Relaxed point defects in Zr3C2N (P-3m1)

Each is one defect in a periodic cell, named by the atoms that it adds and removes. Nearby atoms may have rearranged, and its site needn't be the most stable one. Unless it was free, the lattice is the bulk crystal's, which may come from another functional.

One interstitial O atom (C24N12OZr36), relaxed in LDA with the lattice free:
73
Lattice="-3.2702 -5.6642 8.0085 -6.5404 0 -8.0085 3.2702 -5.6642 -8.0085" pbc="T T T"
N -3.509 -5.803 -11.934
Zr -3.294 -7.547 -10.665
Zr -4.912 -4.74 -10.669
Zr -1.634 -4.721 -10.627
C -4.922 -6.614 -9.375
C -1.634 -6.602 -9.381
C -3.262 -3.78 -9.381
Zr -4.903 -8.507 -8.017
Zr -3.274 -5.667 -8.006
Zr 0.005 -5.67 -8.006
Zr -4.903 -2.833 -8.018
C -4.904 -10.386 -6.888
C -6.548 -7.554 -6.635
C -3.263 -7.552 -6.64
C -0.009 -7.559 -6.648
C -4.904 -4.71 -6.648
C -1.634 -4.721 -6.641
C 1.632 -4.717 -6.64
C -6.534 -1.897 -6.635
C -3.27 -1.895 -6.64
Zr -6.556 -9.432 -5.361
Zr -3.251 -9.432 -5.361
Zr -1.632 -6.605 -5.361
Zr -6.539 -3.777 -5.363
Zr -3.265 -3.781 -5.361
Zr -0.003 -3.778 -5.361
Zr -4.904 -0.965 -5.361
Zr -4.904 -6.597 -5.348
Zr 1.626 -6.616 -5.348
O -4.904 -10.386 -4.657
N -1.644 -8.498 -4.031
N -0.022 -5.673 -4.006
N -6.543 -5.639 -4.009
N -3.264 -5.641 -4.006
N -4.899 -2.824 -4.031
N -1.615 -2.85 -4.006
N -4.903 -8.221 -3.925
N -3.03 -0.14 -3.925
Zr -1.626 -10.411 -2.657
Zr -6.521 -7.535 -2.657
Zr -3.281 -7.537 -2.66
Zr -8.174 -4.721 -2.679
Zr -1.634 -4.721 -2.655
Zr -3.249 -1.887 -2.66
Zr -0.013 -7.561 -2.65
Zr -4.903 -4.705 -2.65
Zr 0.015 -1.898 -2.65
C -3.274 -9.446 -1.372
C 0 -9.437 -1.394
C -8.177 -6.613 -1.394
C -4.899 -6.592 -1.367
C -1.631 -6.604 -1.37
C -6.534 -3.778 -1.394
C -3.266 -3.782 -1.37
C -0.004 -3.777 -1.37
C -1.621 -0.958 -1.367
Zr -4.902 -8.492 0.003
Zr -1.633 -8.498 -0.01
Zr -9.801 -5.66 -0.009
Zr -6.548 -5.661 -0.009
Zr -3.266 -5.667 -0.003
Zr 0.002 -5.663 -0.003
Zr -4.905 -2.833 -0.01
Zr -1.636 -2.835 -0.003
C -3.259 -7.559 1.361
C -4.899 -4.713 1.374
C -1.634 -4.721 1.365
Zr -1.633 -6.609 2.645
Zr -3.269 -3.778 2.645
Zr -4.893 -6.615 2.66
N -1.628 -8.506 3.978
N -3.244 -5.675 3.999
N -1.654 -2.85 3.999
